Relaxed surfaces of Be2CuBS4 (Pnma)

Miller indices refer to the conventional cell with roughly a = 11.7 Å, b = 6.9 Å, c = 5.7 Å. A slab's termination, or an adsorbate's site, needn't be the most stable one. Unless it was free, the lattice is the bulk crystal's, which may come from another functional.

A (010) slab (8 B, 16 Be, 8 Cu and 32 S atoms), relaxed in r2SCAN+rVV10 with the first 32 atoms held:
64
Lattice="5.6439 0 0 0 11.7335 0 0 0 26.6451" pbc="T T F"
S 1.678 1.984 10.584
S 1.144 7.851 10.584
Be 3.8 1.921 10.777
Be 0.978 3.945 10.805
Be 4.666 7.788 10.777
Be 1.844 9.812 10.805
S 4.5 3.882 10.998
S 3.966 9.749 10.998
S 4.193 0.792 12.548
Cu 1.794 0.872 12.548
S 1.854 4.676 12.548
B 3.815 4.786 12.548
Cu 1.028 6.739 12.548
S 4.273 6.659 12.548
S 0.968 10.543 12.548
B 4.651 10.653 12.548
S 4.5 3.882 14.097
S 3.966 9.749 14.097
Be 3.8 1.921 14.318
Be 0.978 3.945 14.291
Be 4.666 7.788 14.318
Be 1.844 9.812 14.291
S 1.678 1.984 14.512
S 1.144 7.851 14.512
B 0.993 1.081 16.061
S 4.676 1.19 16.061
Cu 4.616 4.995 16.061
S 1.371 5.074 16.061
B 1.829 6.948 16.061
S 3.79 7.057 16.061
S 1.451 10.941 16.061
Cu 3.85 10.861 16.061
S 4.484 4.011 6.881
S 3.982 9.878 6.881
S 1.671 1.977 7.436
S 1.151 7.844 7.436
Be 0.638 3.781 7.652
Be 2.184 9.647 7.652
Be 3.667 2.445 7.76
Be 4.798 8.311 7.76
B 0.997 1.129 9.012
S 4.654 1.163 9.037
Cu 3.869 4.672 8.953
B 1.825 6.996 9.012
S 3.812 7.03 9.037
Cu 4.597 10.539 8.953
S 1.528 5.027 9.058
S 1.294 10.894 9.058
S 1.647 1.998 17.606
S 1.175 7.864 17.606
Be 3.766 1.909 17.826
Be 4.7 7.775 17.826
Be 1 3.984 17.871
Be 1.822 9.85 17.871
S 4.5 3.876 18.074
S 3.966 9.743 18.074
B 3.548 5.078 19.099
B 4.918 10.944 19.099
Cu 2.096 0.575 19.287
Cu 0.726 6.442 19.287
S 4.287 0.83 19.604
S 1.875 4.606 19.641
S 4.179 6.696 19.604
S 0.947 10.472 19.641

A (001) slab (8 B, 16 Be, 8 Cu and 32 S atoms), relaxed in r2SCAN+rVV10 with the first 16 atoms held:
64
Lattice="7.0273 0 0 0 11.7335 0 0 0 26.3136" pbc="T T F"
S 5.27 1.19 12.714
Be 3.527 7.788 12.723
Be 7.013 7.788 12.723
B 1.757 10.653 12.739
Cu 5.27 4.995 12.774
S 0.207 3.882 12.89
S 3.306 3.882 12.89
S 1.757 6.659 13.117
S 1.757 0.792 13.196
S 0.207 9.749 13.424
S 3.306 9.749 13.424
Cu 5.27 10.861 13.54
Be 3.527 1.921 13.59
Be 7.013 1.921 13.59
B 1.757 4.786 13.574
S 5.27 7.057 13.6
S 5.27 1.758 6.89
S 1.757 1.105 7.218
B 1.757 11.062 7.649
Cu 5.27 11.385 7.612
S 0.169 10.153 7.813
S 3.345 10.153 7.813
Be 3.665 1.545 8.025
Be 6.876 1.545 8.025
S 1.757 4.567 9.69
Be 3.541 9.876 9.877
Be 6.999 9.876 9.877
S 3.692 1.883 10.079
S 6.849 1.883 10.079
S 5.27 5.025 10.263
Cu 1.757 6.643 10.39
B 5.27 6.825 10.394
S 3.695 7.787 10.539
S 6.846 7.787 10.539
S 5.27 10.843 10.514
Be 0.15 3.917 10.715
Be 3.363 3.917 10.715
Cu 1.757 1.043 10.818
B 5.27 1.011 10.763
S 1.757 10.473 10.802
S 1.757 4.607 15.511
Cu 1.757 6.91 15.496
B 5.27 6.878 15.55
Be 0.15 9.784 15.599
Be 3.363 9.784 15.599
S 3.695 1.92 15.774
S 6.846 1.92 15.774
S 5.27 4.976 15.799
Cu 1.757 0.777 15.923
B 5.27 0.958 15.92
S 5.27 10.892 16.051
S 3.692 7.75 16.234
S 6.849 7.75 16.234
Be 3.541 4.009 16.436
Be 6.999 4.009 16.436
S 1.757 10.433 16.624
Be 3.665 7.412 18.288
Be 6.876 7.412 18.288
S 0.169 4.286 18.501
S 3.345 4.286 18.501
B 1.757 5.195 18.664
Cu 5.27 5.518 18.701
S 1.757 6.971 19.095
S 5.27 7.624 19.423

A (101) slab (12 B, 24 Be, 12 Cu and 48 S atoms), relaxed in r2SCAN+rVV10 with the first 36 atoms held:
96
Lattice="7.0273 0 0 0 13.0203 0 0 0 28.6856" pbc="T T F"
B 5.27 1.405 11.373
S 5.27 8.003 11.443
S 1.757 5.018 12.156
B 1.757 11.616 12.226
S 0.207 10.505 12.452
S 3.306 10.505 12.452
Be 0.014 3.979 12.629
Be 3.5 3.979 12.629
S 5.27 5.167 12.763
Cu 5.27 11.457 13.038
S 5.27 0.653 13.188
B 5.27 7.054 13.164
S 1.757 0.085 13.45
Cu 1.757 6.518 13.794
S 3.721 7.571 14.172
S 6.82 7.571 14.172
Be 3.527 0.932 14.295
Be 7.013 0.932 14.295
Be 0.014 9.642 14.391
Be 3.5 9.642 14.391
S 0.207 3.003 14.514
S 3.306 3.003 14.514
Cu 5.27 4.055 14.891
S 5.27 10.489 15.235
B 1.757 3.52 15.522
S 1.757 9.921 15.497
Cu 1.757 12.137 15.647
S 1.757 5.406 15.922
Be 3.527 6.595 16.057
Be 7.013 6.595 16.057
S 3.721 0.069 16.234
S 6.82 0.069 16.234
S 5.27 5.556 16.529
B 5.27 11.979 16.459
S 1.757 2.571 17.242
B 1.757 9.169 17.313
S 1.757 7.379 6.846
S 0.206 0.029 7.425
S 3.308 0.029 7.425
S 5.27 7.699 7.525
B 1.757 0.964 7.723
Cu 5.27 1.106 7.759
S 5.27 3.309 7.936
Be 0.174 6.82 7.894
Be 3.339 6.82 7.894
S 1.757 2.728 8.18
B 5.27 9.23 8.49
Cu 1.757 8.789 8.581
S 3.693 9.995 9.036
S 6.848 9.995 9.036
Be 3.604 3.359 9.061
Be 6.937 3.359 9.061
Be 3.538 12.208 9.285
Be 7.002 12.208 9.285
S 0.186 5.498 9.469
S 3.327 5.498 9.469
S 5.27 12.842 10.275
S 1.757 12.338 10.418
Cu 5.27 5.93 10.461
B 1.757 5.979 10.461
S 1.757 7.876 10.849
Be 0.001 9.042 10.992
Be 3.512 9.042 10.992
S 3.709 2.515 11.114
S 6.831 2.515 11.114
Cu 1.757 1.449 11.231
Cu 5.27 9.125 17.455
S 0.196 8.059 17.571
S 3.318 8.059 17.571
Be 3.515 1.531 17.694
Be 7.026 1.531 17.694
S 5.27 2.698 17.837
Cu 1.757 4.644 18.225
B 5.27 4.595 18.224
S 5.27 11.256 18.268
S 1.757 10.752 18.411
S 3.7 5.076 19.217
S 6.841 5.076 19.217
Be 0.025 11.386 19.401
Be 3.489 11.386 19.401
S 0.179 0.579 19.649
S 3.335 0.579 19.649
Be 0.091 7.215 19.625
Be 3.423 7.215 19.625
Cu 5.27 1.785 20.105
B 1.757 1.344 20.196
S 5.27 7.846 20.506
S 1.757 7.265 20.75
Be 3.688 3.754 20.792
Be 6.853 3.754 20.792
Cu 1.757 9.468 20.927
B 5.27 9.61 20.963
S 1.757 2.875 21.16
S 3.719 10.545 21.26
S 6.822 10.545 21.26
S 5.27 3.195 21.839

A (100) slab (4 B, 8 Be, 4 Cu and 16 S atoms), relaxed in r2SCAN+rVV10:
32
Lattice="5.6439 0 0 0 7.0273 0 0 0 23.9753" pbc="T T F"
S 1.085 0.195 7.046
S 1.085 3.318 7.046
Be 4.873 0.074 7.724
S 3.706 1.757 7.704
Be 4.873 3.439 7.724
Cu 1.814 5.27 7.827
B 1.714 1.757 7.936
S 4.093 5.27 8.258
Cu 4.574 1.757 9.779
S 1.327 1.757 9.879
B 3.692 5.27 10.174
S 1.748 5.27 10.252
Be 0.907 3.534 10.984
S 4.41 3.699 11.011
S 4.41 6.842 11.011
Be 0.907 7.007 10.984
Be 3.729 0.02 12.991
S 1.588 0.185 12.964
S 1.588 3.328 12.964
Be 3.729 3.494 12.991
S 4.57 1.757 13.723
B 0.87 1.757 13.801
S 4.149 5.27 14.097
Cu 1.752 5.27 14.196
S 1.271 1.757 15.718
B 4.536 5.27 16.039
Cu 4.636 1.757 16.148
Be 2.051 3.588 16.252
S 0.884 5.27 16.271
Be 2.051 6.953 16.252
S 3.907 3.709 16.93
S 3.907 6.832 16.93

A (210) slab (12 B, 24 Be, 12 Cu and 48 S atoms), relaxed in r2SCAN+rVV10:
96
Lattice="5.6439 0 0 0 18.3086 0 0 0 26.7379" pbc="T T F"
S 4.283 8.263 7.105
S 4.183 17.417 7.105
S 1.724 1.511 7.414
Cu 0.851 8.461 7.434
S 1.098 10.665 7.414
Cu 1.971 17.616 7.434
Be 3.634 0.92 7.856
Be 4.832 10.075 7.856
S 4.516 5.323 8.177
S 3.95 14.478 8.177
B 3.88 7.104 8.557
B 4.586 16.259 8.557
Be 0.819 5.32 8.652
S 1.89 7.027 8.666
Be 2.003 14.475 8.652
S 0.932 16.181 8.666
S 4.725 2.147 9.045
S 3.741 11.301 9.045
B 1.038 1.998 9.105
B 1.784 11.152 9.105
S 1.737 3.766 9.483
S 1.085 12.92 9.483
Be 3.856 3.952 9.595
Be 4.61 13.107 9.595
S 4.521 7.71 10.273
Be 0.995 7.929 10.35
S 3.945 16.865 10.273
Be 1.827 17.083 10.35
S 1.458 0.834 10.607
Cu 3.868 0.802 10.607
S 1.364 9.988 10.607
Cu 4.598 9.956 10.607
Cu 1.802 4.612 11.581
S 4.207 4.565 11.625
S 4.259 13.719 11.625
Cu 1.02 13.767 11.581
Be 3.816 6.64 11.915
Be 4.65 15.795 11.915
S 1.693 6.83 11.996
S 1.129 15.984 11.996
Be 1.841 1.467 12.605
Be 0.981 10.622 12.605
S 3.969 1.583 12.746
S 4.497 10.737 12.746
S 0.965 3.276 13.147
B 4.649 3.352 13.056
S 1.857 12.431 13.147
B 3.817 12.506 13.056
S 4.679 7.513 13.591
S 3.787 16.667 13.591
B 0.995 7.437 13.682
B 1.827 16.591 13.682
S 1.147 0.052 13.992
S 1.675 9.206 13.992
Be 4.663 0.167 14.133
Be 3.803 9.322 14.133
S 3.951 3.959 14.742
S 4.515 13.114 14.742
Be 1.828 4.149 14.823
Be 0.994 13.303 14.823
S 1.437 6.224 15.113
S 1.385 15.378 15.113
Cu 3.842 6.177 15.157
Cu 4.624 15.331 15.157
Cu 1.046 0.832 16.131
S 4.28 0.801 16.131
Cu 1.776 9.987 16.131
S 4.186 9.955 16.131
Be 4.649 2.86 16.388
Be 3.817 12.014 16.388
S 1.123 3.079 16.464
S 1.699 12.233 16.464
Be 1.788 6.837 17.143
Be 1.034 15.991 17.143
S 3.907 7.023 17.255
S 4.559 16.178 17.255
B 4.606 8.791 17.633
B 3.86 17.945 17.633
S 0.919 8.642 17.693
S 1.903 17.796 17.693
S 3.754 3.762 18.072
Be 4.825 5.468 18.086
S 4.712 12.916 18.072
Be 3.641 14.623 18.086
B 1.764 3.685 18.181
B 1.058 12.839 18.181
S 1.128 5.466 18.561
S 1.694 14.62 18.561
Be 0.812 0.714 18.882
Be 2.01 9.869 18.882
S 4.546 0.124 19.324
Cu 4.793 2.327 19.304
S 3.92 9.278 19.324
Cu 3.673 11.482 19.304
S 1.361 2.526 19.633
S 1.461 11.68 19.633
